Relaxed structures: Pm-3m ScPt(110) on I-42d CuAlS2(101)

6 cells of ScPt(110) on 3 of CuAlS2(101), with [001] along [1-3-1]; the film is strained by +2.9% and −1.5% in the plane and −0.3% along its normal. The learned potential PET-MAD placed the film on the substrate, for up to three pairs of terminations. DFT then relaxed up to 6 Å on each side of the interface, with the rest of the substrate held and the rest of the film rigid, and the same atoms of each slab alone.

The interface (24 Al, 24 Cu, 30 Pt, 48 S and 30 Sc atoms), relaxed in r2SCAN+rVV10:
156
Lattice="7.9158 5.8518 0 -7.9158 5.8518 0 0 0 43.2" pbc="T T F"
S 1.328 1.626 7.222
S -1.311 7.478 7.222
S 3.966 7.478 7.222
S -3.97 5.178 8.153
S 1.307 5.178 8.153
S 6.584 5.178 8.153
Al -3.052 3.203 8.38
Al 2.225 3.203 8.38
Al -0.414 9.055 8.38
Al 0.011 0.973 8.859
Al -2.628 6.825 8.859
Al 2.65 6.825 8.859
S -1.227 2.791 9.563
S -3.866 8.643 9.563
S 1.412 8.643 9.563
Cu -5.121 4.574 10.022
Cu 0.156 4.574 10.022
Cu 5.434 4.574 10.022
S -6.626 6.269 10.676
S -1.349 6.269 10.676
S 3.929 6.269 10.676
Cu -2.68 2.208 11.225
Cu 2.597 2.208 11.225
Cu -0.042 8.059 11.225
S -3.945 4.004 11.902
S 1.332 4.004 11.902
S -1.307 9.855 11.902
Al -2.639 5.755 12.45
Al 2.639 5.755 12.45
Al 0 11.607 12.45
S -1.285 1.663 13.039
S -3.923 7.515 13.039
S 1.354 7.515 13.039
Al 0 3.424 13.628
Al -2.639 9.276 13.628
Al 2.639 9.276 13.628
S -6.597 5.169 14.185
S -1.319 5.169 14.185
S 3.958 5.169 14.185
Cu -5.277 6.945 14.805
Cu 0 6.945 14.805
Cu 5.277 6.945 14.805
S 1.285 2.853 15.394
S -1.354 8.705 15.394
S 3.923 8.705 15.394
Cu -2.639 4.614 15.983
Cu 2.639 4.614 15.983
Cu 0 10.466 15.983
S -3.958 6.39 16.603
S 1.319 6.39 16.603
S 6.597 6.39 16.603
Al 0 2.283 17.16
Al -2.639 8.134 17.16
Al 2.639 8.134 17.16
S -1.285 4.043 17.749
S 3.993 4.043 17.749
S 1.354 9.895 17.749
Al -5.277 5.803 18.338
Al 0 5.803 18.338
Al 5.277 5.803 18.338
S 1.319 1.696 18.896
S -1.319 7.548 18.896
S 3.958 7.548 18.896
Cu -2.639 3.472 19.515
Cu 2.639 3.472 19.515
Cu 0 9.324 19.515
S -4.004 5.22 20.127
S 1.304 5.223 20.092
S 6.576 5.263 20.087
Cu -2.598 6.947 20.723
Cu 2.615 6.998 20.665
Cu 0.112 1.092 20.79
S -1.244 2.914 21.206
S -3.939 8.736 21.268
S 1.319 8.772 21.292
Al 5.228 4.691 21.802
Al -5.266 4.643 21.928
Al 0.083 4.615 21.887
S -1.23 6.352 22.488
S 3.9 6.413 22.452
S -6.543 6.362 22.638
Al -2.651 2.332 22.864
Al -0.106 8.266 22.954
Al 2.796 2.203 23.079
S -1.27 10.119 23.465
S -3.925 4.01 23.64
S 1.494 4.043 23.636
S -1.291 1.757 24.478
Cu 3.029 5.611 24.517
Cu -2.072 5.797 24.594
S -3.655 7.53 24.691
Cu -0.486 3.896 24.821
Cu -7.63 6.005 24.898
Cu 5.045 4.027 25.019
S 0.872 8.085 24.973
Cu 3.219 8.102 25.029
Sc 1.712 3.94 26.606
Sc -1.084 7.856 26.665
Sc 1.518 9.907 26.718
Sc -3.829 6.03 26.764
Pt 1.735 6.649 26.773
Sc -1.103 2.162 26.864
Sc 4.349 6.046 26.856
Pt -1.114 5.059 26.953
Pt -1.072 10.784 27.01
Pt -6.467 6.879 27.088
Pt -3.788 3.196 27.194
Pt -3.565 8.948 27.203
Pt 0.243 8.822 28.925
Pt 2.82 5.033 28.985
Pt 0.272 3.153 29.057
Sc 0.274 5.998 29.078
Pt -2.359 6.978 29.052
Sc 2.833 7.922 29.118
Sc -2.374 4.127 29.191
Pt -5.062 5.036 29.186
Sc -7.695 5.958 29.165
Pt 5.541 7.044 29.201
Sc -5.046 7.942 29.181
Sc -2.364 9.907 29.233
Sc -1.057 2.094 31.425
Pt -3.696 3.069 31.425
Sc 1.581 4.044 31.425
Pt -1.057 5.02 31.425
Sc -3.696 5.995 31.425
Sc 4.22 5.995 31.425
Pt -6.335 6.97 31.425
Pt 1.581 6.97 31.425
Sc -1.057 7.946 31.425
Pt -3.696 8.921 31.425
Sc 1.581 9.896 31.425
Pt -1.057 10.871 31.425
Sc -2.372 4.037 33.708
Sc -7.65 5.988 33.708
Sc 0.266 5.988 33.708
Sc -5.011 7.939 33.708
Sc 2.905 7.939 33.708
Sc -2.372 9.889 33.708
Pt 0.266 3.06 33.752
Pt -5.011 5.01 33.752
Pt 2.905 5.01 33.752
Pt -2.372 6.961 33.752
Pt 5.544 6.961 33.752
Pt 0.266 8.911 33.752
Pt -3.694 3.063 35.793
Pt -1.056 5.013 35.793
Pt -6.333 6.964 35.793
Pt 1.583 6.964 35.793
Pt -3.694 8.915 35.793
Pt -1.055 10.865 35.793
Sc -1.053 2.089 36.024
Sc 1.586 4.04 36.024
Sc -3.691 5.99 36.024
Sc 4.224 5.99 36.024
Sc -1.053 7.941 36.024
Sc 1.586 9.892 36.024

The strained slab of Pm-3m ScPt(110) alone (30 Pt and 30 Sc atoms), relaxed in r2SCAN+rVV10:
60
Lattice="7.9158 5.8518 0 -7.9158 5.8518 0 0 0 22.4" pbc="T T F"
Sc -1.043 2.076 6.604
Sc 1.595 4.027 6.604
Sc -3.682 5.977 6.604
Sc 4.234 5.977 6.604
Sc -1.043 7.928 6.604
Sc 1.595 9.879 6.604
Pt -3.683 3.051 6.843
Pt -1.044 5.001 6.843
Pt -6.321 6.952 6.843
Pt 1.595 6.952 6.843
Pt -3.683 8.903 6.843
Pt -1.044 10.853 6.843
Pt 0.276 3.051 8.882
Sc -2.363 4.027 8.937
Pt -5.002 5.002 8.882
Pt 2.914 5.002 8.882
Sc -7.641 5.977 8.937
Sc 0.275 5.977 8.937
Pt -2.363 6.952 8.882
Pt 5.553 6.952 8.882
Sc -5.002 7.928 8.937
Sc 2.914 7.928 8.937
Pt 0.275 8.903 8.882
Sc -2.363 9.878 8.937
Sc -1.045 2.078 11.2
Pt -3.683 3.053 11.2
Sc 1.594 4.029 11.2
Pt -1.044 5.004 11.2
Sc -3.683 5.979 11.2
Sc 4.233 5.979 11.2
Pt -6.322 6.954 11.2
Pt 1.594 6.954 11.2
Sc -1.044 7.93 11.2
Pt -3.683 8.905 11.2
Sc 1.594 9.88 11.2
Pt -1.044 10.856 11.2
Pt 0.279 3.044 13.527
Sc -2.36 4.021 13.483
Pt -4.998 4.994 13.527
Pt 2.918 4.994 13.527
Sc -7.637 5.972 13.483
Sc 0.279 5.972 13.483
Pt -2.359 6.945 13.527
Pt 5.557 6.945 13.527
Sc -4.998 7.923 13.483
Sc 2.918 7.923 13.483
Pt 0.279 8.896 13.527
Sc -2.36 9.873 13.483
Pt -3.681 3.047 15.568
Pt -1.043 4.997 15.568
Pt -6.32 6.948 15.568
Pt 1.596 6.948 15.568
Pt -3.681 8.899 15.568
Pt -1.043 10.849 15.568
Sc -1.04 2.073 15.799
Sc 1.599 4.024 15.799
Sc -3.679 5.974 15.799
Sc 4.237 5.974 15.799
Sc -1.04 7.925 15.799
Sc 1.599 9.876 15.799

The interface (24 Al, 24 Cu, 30 Pt, 48 S and 30 Sc atoms), relaxed in r2SCAN+rVV10:
156
Lattice="7.9158 5.8518 0 -7.9158 5.8518 0 0 0 43.2" pbc="T T F"
S -1.652 3.98 7.164
S 3.625 3.98 7.164
S 0.986 9.832 7.164
Cu -0.097 2.683 7.773
Cu -2.736 8.535 7.773
Cu 2.542 8.535 7.773
Cu -5.603 5.254 8.402
Cu -0.326 5.254 8.402
Cu 4.951 5.254 8.402
S 1.429 1.525 8.703
S -1.209 7.377 8.703
S 4.068 7.377 8.703
Al -2.554 3.387 9.106
Al 2.724 3.387 9.106
Al 0.085 9.239 9.106
S -3.888 5.112 9.82
S 1.389 5.112 9.82
S 6.666 5.112 9.82
Al -0.009 1.062 10.401
Al -2.648 6.914 10.401
Al 2.629 6.914 10.401
S -1.331 2.801 10.959
S -3.969 8.653 10.959
S 1.308 8.653 10.959
Cu -5.279 4.571 11.563
Cu -0.001 4.571 11.563
Cu 5.276 4.571 11.563
S -6.631 6.326 12.158
S -1.354 6.326 12.158
S 3.923 6.326 12.158
Cu -2.639 2.234 12.746
Cu 2.639 2.234 12.746
Cu 0 8.086 12.746
S -3.958 4.01 13.366
S 1.319 4.01 13.366
S -1.319 9.862 13.366
Al -2.639 5.755 13.924
Al 2.639 5.755 13.924
Al 0 11.607 13.924
S -1.285 1.663 14.513
S -3.923 7.515 14.513
S 1.354 7.515 14.513
Al 0 3.424 15.101
Al -2.639 9.276 15.101
Al 2.639 9.276 15.101
S -6.597 5.169 15.659
S -1.319 5.169 15.659
S 3.958 5.169 15.659
Cu -5.277 6.945 16.279
Cu 0 6.945 16.279
Cu 5.277 6.945 16.279
S 1.285 2.853 16.868
S -1.354 8.705 16.868
S 3.923 8.705 16.868
Cu -2.639 4.614 17.457
Cu 2.639 4.614 17.457
Cu 0 10.466 17.457
S -3.958 6.39 18.076
S 1.319 6.39 18.076
S 6.597 6.39 18.076
Al 0 2.283 18.634
Al -2.639 8.134 18.634
Al 2.639 8.134 18.634
S -1.285 4.043 19.223
S 3.993 4.043 19.223
S 1.354 9.895 19.223
Al -5.28 5.816 19.768
Al 0.018 5.797 19.846
Al 5.242 5.831 19.788
S 1.313 1.695 20.351
S -1.301 7.541 20.407
S 3.893 7.535 20.424
Cu -2.623 3.407 20.97
Cu 2.631 3.464 21.008
Cu 0.043 9.311 21.041
S -3.814 5.327 21.397
S 6.488 5.18 21.528
S 1.285 5.224 21.644
Cu -0.117 1.122 22.037
Cu 2.586 7.023 22.315
Cu -2.364 7.016 22.438
S -1.338 2.872 22.781
S -4.027 8.584 22.787
Al -5.184 4.609 22.938
S 1.241 8.828 22.943
Al 5.04 4.64 23.181
Al -0.028 4.607 23.405
S -6.573 6.288 23.664
S 3.957 6.399 24.048
S -1.061 6.399 24.25
Al -2.53 2.291 24.672
S -3.858 4.2 24.694
Al -4.995 7.705 24.704
Al 0.585 10.247 24.821
S -1.621 9.781 24.878
S 1.306 3.622 25.013
Sc -2.359 5.591 26.416
Sc 0.262 7.494 26.53
Sc 0.448 1.668 26.761
Sc 5.675 5.626 26.756
Sc 2.981 9.404 26.882
Sc 2.97 3.831 27.029
Pt -4.786 6.835 26.99
Pt -2.081 2.468 27.064
Pt 0.329 4.726 27.094
Pt -2.385 8.555 27.089
Pt 2.958 6.639 27.184
Pt 0.521 10.531 27.207
Pt -1.07 6.505 28.775
Pt -3.52 4.718 28.863
Pt -0.89 0.657 29.14
Pt 1.677 2.695 29.174
Sc -0.958 3.735 29.207
Pt 4.382 4.753 29.188
Sc -6.127 5.714 29.241
Sc 1.573 5.802 29.235
Sc -3.547 7.607 29.245
Sc 4.345 7.632 29.235
Sc -0.97 9.471 29.186
Pt 1.694 8.692 29.304
Sc 0.317 1.879 31.488
Pt -2.321 2.854 31.488
Sc -4.96 3.83 31.488
Sc 2.956 3.83 31.488
Pt 0.317 4.805 31.488
Sc -2.321 5.78 31.488
Sc 5.594 5.78 31.488
Pt -4.96 6.755 31.488
Pt 2.956 6.755 31.488
Sc 0.317 7.731 31.488
Pt -2.321 8.706 31.488
Pt 0.317 10.657 31.488
Pt -0.998 0.894 33.815
Pt 1.641 2.845 33.815
Sc -0.998 3.823 33.771
Pt -3.636 4.795 33.815
Pt 4.279 4.795 33.815
Sc -6.275 5.773 33.771
Sc 1.641 5.773 33.771
Pt -0.998 6.746 33.815
Sc -3.636 7.724 33.771
Sc 4.279 7.724 33.771
Pt 1.641 8.697 33.815
Sc -0.998 9.674 33.771
Pt -2.32 2.848 35.856
Pt 0.319 4.799 35.856
Pt -4.958 6.749 35.856
Pt 2.958 6.749 35.856
Pt -2.32 8.7 35.856
Pt 0.319 10.65 35.856
Sc 0.322 1.874 36.087
Sc -4.955 3.825 36.087
Sc 2.96 3.825 36.087
Sc -2.317 5.775 36.087
Sc 5.599 5.776 36.087
Sc 0.322 7.726 36.087
